Relaxed structures from a DFT study of the gas-phase protolysis MoO2Cl2 + (CH3)2NNH2 → MoO2(CH3N(CH3)NH)Cl + HCl

They can include metastable forms and fragments. Learned potentials proposed many of the starting structures.

A free molecule (2 C, 1 Cl, 7 H, 1 Mo, 2 N and 2 O atoms, singlet), relaxed in ωB97X-D3(BJ):
15
pbc="F F F"
Mo 1.056 -1.492 0.225
C -0.061 1.006 -1.155
H 0.902 0.817 -1.648
H -0.866 0.622 -1.796
H -0.193 2.089 -0.991
N -0.102 0.294 0.128
C -1.377 0.414 0.842
H -1.302 -0.14 1.786
H -1.591 1.474 1.058
H -2.171 -0.02 0.221
N 1.033 0.379 0.96
H 1.709 1.04 0.588
Cl -0.632 -2.437 -1.059
O 2.431 -1.568 -0.735
O 1.164 -2.476 1.575

The reactants' complex (2 C, 2 Cl, 8 H, 1 Mo, 2 N and 2 O atoms, singlet), relaxed in ωB97X-D3(BJ):
17
pbc="F F F"
Mo -1.431 -0.662 -1.047
Cl -2.603 0.85 0.294
Cl -3.372 -1.145 -2.149
O -0.418 -0.201 -2.29
O -0.966 -2.15 -0.45
C 1.514 -0.645 -0.057
H 1.335 -1.717 0.089
H 2.342 -0.312 0.587
H 1.744 -0.462 -1.114
N 0.289 0.107 0.301
C 0.559 1.549 0.132
H 0.758 1.742 -0.93
H -0.318 2.125 0.447
H 1.428 1.831 0.746
N 0.07 -0.129 1.711
H -0.125 -1.125 1.796
H -0.805 0.34 1.935
